Relaxed structures: Gd on CdSe(10-10)

The contact is strained to fit the semiconductor's face, in one or more orientations, and the learned potential PET-MAD chose the terminations. DFT then relaxed each cell, with the semiconductor's middle held.

A periodic cell with two interfaces (Cd39Gd47Se46), relaxed in r2SCAN:
132
Lattice="0 7.0889 0 -13.0384 0 0 -4.4723 -3.2658 41.2225" pbc="T T T"
Se -13.038 0.879 0.627
Se -8.692 0.879 0.627
Se -4.346 0.879 0.627
Cd -13.038 3.544 0.627
Cd -8.692 3.544 0.627
Cd -4.346 3.544 0.627
Cd -13.038 0 3.136
Cd -8.692 0 3.136
Cd -4.346 0 3.136
Se -13.038 4.424 3.136
Se -8.692 4.424 3.136
Se -4.346 4.424 3.136
Se -10.865 0.879 4.391
Se -6.519 0.879 4.391
Se -2.173 0.879 4.391
Cd -10.865 3.544 4.391
Cd -6.519 3.544 4.391
Cd -2.173 3.544 4.391
Se -10.7 4.517 6.821
Cd -6.506 -0.084 6.874
Cd -2.075 -0.005 6.908
Cd -10.909 0.086 6.879
Se -6.643 4.353 6.944
Se -2.164 4.408 7.25
Se -13.011 1.257 7.867
Cd -4.499 3.364 8.016
Se -4.32 0.74 8.075
Se -8.677 0.775 8.109
Cd -8.784 3.385 8.22
Cd -12.531 4.122 8.681
Cd -12.979 -0.198 10.062
Cd -9.748 -0.419 10.281
Gd -2.081 4.406 10.367
Cd -3.83 0.171 10.702
Se -4.628 3.264 10.834
Se -9.293 3.464 11.028
Se -6.722 -0.552 11.133
Se -13.474 2.476 11.52
Gd -11.834 4.835 11.906
Gd -6.949 2.061 12.065
Gd -10.913 1.472 12.466
Gd -1.468 0.204 12.884
Gd -4.869 5.245 12.98
Gd -8.45 5.539 13.101
Cd -4.316 1.391 13.686
Se -2.236 4.763 13.871
Se -8.615 1.13 14.148
Se -11.978 -0.394 14.159
Se -11.634 3.334 14.402
Gd -3.293 -0.416 16.041
Gd -6.426 1.219 16.037
Gd -13.268 4.996 16.026
Gd -3.332 3.127 16.068
Gd -13.098 1.413 16.18
Gd -9.472 3.121 16.154
Gd -6.484 4.853 16.194
Gd -9.806 -0.458 16.289
Gd -11.947 -0.437 18.992
Gd -5.337 -0.433 19.04
Gd -8.581 1.318 19.017
Gd -2.177 1.292 19.006
Gd -11.859 3.15 18.971
Gd -5.455 3.109 18.967
Gd -2.136 4.859 18.952
Gd -8.596 4.92 19.098
Gd -13.038 1.347 21.743
Gd -3.292 3.096 21.724
Gd -9.734 3.14 21.785
Gd -13.11 4.878 21.841
Gd -9.817 -0.41 21.865
Gd -6.465 1.384 21.907
Gd -3.333 -0.55 21.986
Gd -6.534 4.981 21.979
Gd -15.158 1.316 24.443
Gd -11.98 -0.481 24.605
Gd -11.796 3.041 24.594
Gd -8.739 1.339 24.691
Gd -5.266 3.277 24.672
Gd -8.773 4.907 24.693
Gd -5.411 -0.188 25.03
Gd -15.062 4.664 24.995
Se -14.22 -0.335 26.667
Se -6.79 1.952 26.71
Se -10.827 1.031 26.847
Cd -3.236 2.409 27.05
Cd -12.177 4.773 27.148
Se -4.36 -1.773 27.212
Se -8.002 -1.423 27.452
Gd -9.499 3.29 27.796
Gd -13.275 1.857 28.147
Gd -5.839 0.165 28.915
Gd -6.105 3.746 28.872
Gd -15.002 -1.999 28.996
Gd -10.073 -0.262 29.566
Se -8.088 1.755 29.77
Cd -3.418 2.321 29.8
Cd -11.652 4.006 29.862
Se -13.125 -0.039 30.232
Se -7.245 -1.7 30.943
Cd -16.338 -0.121 31.094
Gd -9.199 3.349 31.727
Cd -16.132 4.249 31.867
Gd -13.205 2.346 31.95
Cd -11.498 -1.651 32.329
Se -10.753 1.055 32.707
Se -6.705 1.53 32.983
Se -15.449 1.311 33.266
Cd -6.498 4.17 33.419
Se -13.262 -2.646 34.192
Se -8.946 -2.315 34.334
Cd -8.657 0.354 34.312
Cd -4.766 0.419 34.329
Se -4.245 -2.19 34.376
Cd -13.814 -0.171 34.646
Se -13.165 1.158 36.831
Se -8.818 1.158 36.831
Se -4.472 1.158 36.831
Cd -13.165 3.823 36.831
Cd -8.818 3.823 36.831
Cd -4.472 3.823 36.831
Se -15.338 -2.386 38.086
Se -10.991 -2.386 38.086
Se -6.645 -2.386 38.086
Cd -15.338 0.278 38.086
Cd -10.991 0.278 38.086
Cd -6.645 0.278 38.086
Se -15.338 1.158 40.595
Se -10.992 1.158 40.595
Se -6.645 1.158 40.595
Cd -15.338 3.823 40.595
Cd -10.992 3.823 40.595
Cd -6.645 3.823 40.595

A periodic cell with two interfaces (Cd39Gd38Se45), relaxed in r2SCAN:
122
Lattice="0 7.0889 0 -13.0384 0 0 4.1735 -2.0243 38.1056" pbc="T T T"
Se -8.692 0.879 0.627
Se -4.346 0.879 0.627
Se 0 0.879 0.627
Cd -8.692 3.544 0.627
Cd -4.346 3.544 0.627
Cd 0 3.544 0.627
Cd -8.692 0 3.136
Cd -4.346 0 3.136
Cd 0 0 3.136
Se -8.692 4.424 3.136
Se -4.346 4.424 3.136
Se 0 4.424 3.136
Se -10.865 0.879 4.391
Se -6.519 0.879 4.391
Se -2.173 0.879 4.391
Cd -10.865 3.544 4.391
Cd -6.519 3.544 4.391
Cd -2.173 3.544 4.391
Se -10.945 4.527 6.788
Se -6.491 4.537 6.825
Cd -2.2 -0.057 6.907
Cd -10.824 0.104 6.873
Cd -6.351 0.11 6.953
Se -2.245 4.366 6.97
Se 0.013 0.87 8.133
Cd -4.483 3.449 8.129
Se -8.555 1.106 8.158
Cd 0.05 3.659 8.284
Cd -8.711 3.974 8.26
Se -4.229 0.806 8.492
Cd -9.609 6.244 9.736
Cd -11.062 3.744 10.481
Se -5.843 3.655 10.651
Cd -1.204 4.194 10.705
Gd 0.71 0.539 10.84
Gd -8.346 2.297 10.95
Gd -4.446 1.359 11.42
Se -6.935 0.075 12.08
Cd -3.035 5.634 12.247
Se -1.617 1.116 12.345
Se 0.709 5.191 12.747
Gd -9.526 6.061 12.737
Gd -5.782 4.81 13.332
Gd -10.895 2.795 13.562
Gd -1.524 3.562 14.048
Se -4.397 2.466 14.115
Gd 0.307 0.244 14.503
Cd -8.399 3.941 14.653
Gd -6.94 1.223 14.813
Gd -3.11 0.084 15.029
Se -9.802 0.546 14.979
Se -5.565 6.069 16.072
Gd -10.438 5.421 16.672
Gd -4.06 3.679 16.77
Gd -1.011 5.468 17.141
Gd -0.851 1.983 17.164
Gd -10.178 2.069 17.31
Gd -7.309 3.935 17.5
Gd -7.353 0.307 18.206
Gd -3.918 0.306 18.417
Se -2.666 2.906 19.236
Gd 0.843 0.097 19.27
Gd 0.824 3.644 19.7
Gd -9.231 5.286 19.969
Gd -5.499 2.708 20.296
Gd -2.226 5.368 20.643
Gd -8.934 1.783 20.786
Gd -6.353 -0.745 21.489
Gd -1.817 1.722 21.747
Gd 1.208 -0.956 22.004
Cd 1.358 2.162 22.362
Se -4.248 4.335 22.455
Se -1.51 -0.874 23.286
Gd -6.315 2.764 23.636
Gd -9.36 4.113 23.611
Gd -4.166 -0.164 24.071
Gd -9.334 0.46 24.054
Gd 0.401 4.241 24.405
Se -6.961 5.747 24.535
Gd 0.043 0.779 24.928
Gd -2.809 3.841 24.962
Se -8.237 2.396 25.82
Se -4.624 1.986 25.981
Cd 2.217 -1.041 26.333
Se -4.119 -1.363 26.772
Se -0.641 2.856 26.757
Gd -6.617 0.302 27.047
Gd 2.325 2.788 27.238
Gd -6.284 3.931 27.204
Cd -0.398 -1.374 27.408
Gd -2.548 0.907 27.712
Cd -8.882 5.401 28.125
Se -6.692 2.048 29.459
Cd 1.754 5.182 29.622
Cd -2.157 5.305 29.629
Cd -6.653 -1.365 29.864
Se 1.971 2.378 29.973
Se -2.433 2.525 29.991
Se -8.98 -1.126 31.244
Se -4.382 -1.141 31.188
Cd -8.865 1.524 31.185
Cd -4.583 1.528 31.206
Cd -0.239 1.534 31.211
Se -0.125 -1.102 31.305
Se -8.865 2.4 33.714
Se -4.519 2.4 33.714
Se -0.173 2.4 33.714
Cd -8.865 5.064 33.714
Cd -4.519 5.064 33.714
Cd -0.173 5.064 33.714
Se -6.692 -1.145 34.969
Se -2.346 -1.145 34.969
Se 2 -1.145 34.969
Cd -6.692 1.52 34.969
Cd -2.346 1.52 34.969
Cd 2 1.52 34.969
Se -6.692 2.4 37.478
Se -2.346 2.4 37.478
Se 2 2.4 37.478
Cd -6.692 5.064 37.478
Cd -2.346 5.064 37.478
Cd 2 5.064 37.478

A periodic cell with two interfaces (Cd40Gd38Se45), relaxed in r2SCAN:
123
Lattice="4.3461 7.0889 0 -8.6922 7.0889 0 -0.3829 -1.1653 38.261" pbc="T T T"
Se 0 0.879 0.627
Cd -4.346 3.544 0.627
Cd 0 3.544 0.627
Se -4.346 7.968 0.627
Se 0 7.968 0.627
Cd -4.346 10.633 0.627
Cd 0 0 3.136
Se -4.346 4.424 3.136
Se 0 4.424 3.136
Cd -4.346 7.088 3.136
Cd 0 7.088 3.136
Se -4.346 11.513 3.136
Cd -2.173 3.544 4.391
Cd 2.173 3.544 4.391
Se -6.519 7.968 4.391
Se -2.173 7.968 4.391
Se 2.173 7.968 4.391
Cd -2.173 10.633 4.391
Se -2.257 4.509 6.86
Se 2.246 4.488 6.853
Cd -6.367 7.051 6.868
Cd 1.988 7.14 6.934
Se -2.053 11.48 6.874
Cd -2.251 7.227 6.984
Cd -0.018 3.474 7.701
Se 0.018 0.848 7.838
Cd -4.263 10.617 8.046
Cd -4.294 3.39 8.147
Se -4.393 8.006 8.394
Se -0.094 7.833 8.475
Se -3.848 12.178 10.257
Se 0.231 3.721 10.357
Gd -7.947 8.029 10.583
Se -4.253 4.059 10.767
Cd -3.716 7.775 11.197
Gd 2.374 5.051 11.547
Se 2.424 7.93 11.483
Gd -0.449 8.383 11.468
Gd -1.902 3.633 12.344
Gd -6.406 5.008 12.419
Cd -5.874 8.221 12.96
Se -0.204 5.84 13.11
Cd -3.037 8.695 13.9
Se -4.784 12.635 14.045
Gd 1.697 7.512 14.328
Cd -0.125 10.127 14.292
Gd 1.894 3.596 14.598
Cd -4.705 6.083 14.918
Se -0.818 2.735 15.02
Gd -7.714 7.564 15.428
Gd -1.548 5.455 15.735
Gd -2.824 11.217 15.815
Cd -1.272 8.432 16.441
Gd -4.716 8.711 16.861
Gd 3.108 5.668 17.037
Gd -2.578 1.937 17.192
Cd -4.277 4.526 17.333
Gd 0.881 3.007 18.058
Gd -6.682 6.193 18.585
Gd 0.24 6.514 18.595
Gd -3.037 6.761 19.116
Gd -1.597 9.724 19.29
Gd -4.584 11.244 19.681
Gd -0.984 0.451 19.887
Gd -2.245 3.819 19.912
Gd -5.384 8.408 20.521
Gd 0.95 4.885 21.373
Se -7.623 6.351 21.636
Gd -5.082 4.976 21.694
Gd 0.469 8.532 21.865
Se -0.882 2.33 22.048
Gd -2.693 7.425 22.621
Gd -4.126 10.86 23.047
Gd -6.907 8.691 23.261
Gd 3.167 6.964 23.748
Gd -2.027 3.87 24.021
Se 1.842 4.405 23.974
Se -4.402 5.5 24.365
Gd 0.118 6.692 24.844
Cd -4.211 8.635 25.097
Gd -1.199 10.094 25.313
Se 0.168 1.361 25.691
Se -3.817 11.532 26.095
Gd -6.336 6.606 26.306
Gd 2.103 3.278 26.617
Gd -2.765 6.172 26.574
Se -0.604 4.473 26.663
Cd 2.321 6.322 27.051
Gd -2.32 2.23 27.168
Se -0.582 8.188 27.266
Cd -4.264 8.349 28.094
Gd -4.422 12.051 29.122
Gd -4.745 4.919 29.217
Cd -6.874 7.508 29.229
Cd -2.149 6.606 29.591
Cd 1.952 7.197 29.716
Se 1.953 3.259 29.807
Se -2.601 3.087 29.997
Se -2.557 10.143 30.04
Cd -0.257 2.566 31.322
Se -0.163 6.678 31.334
Se -0.153 -0.224 31.355
Se -4.737 6.729 31.377
Cd -0.354 9.273 31.494
Cd -4.784 9.352 31.459
Se -4.729 3.259 33.87
Se -0.383 3.259 33.87
Cd -4.729 5.923 33.87
Cd -0.383 5.923 33.87
Se -4.729 10.348 33.87
Cd -4.729 13.012 33.87
Cd -2.556 2.379 35.124
Se -6.902 6.803 35.124
Se -2.556 6.803 35.124
Se 1.79 6.803 35.124
Cd -6.902 9.468 35.124
Cd -2.556 9.468 35.124
Se -2.556 3.259 37.634
Se 1.79 3.259 37.634
Cd -6.902 5.923 37.634
Cd -2.556 5.923 37.634
Cd 1.79 5.923 37.634
Se -2.556 10.348 37.634
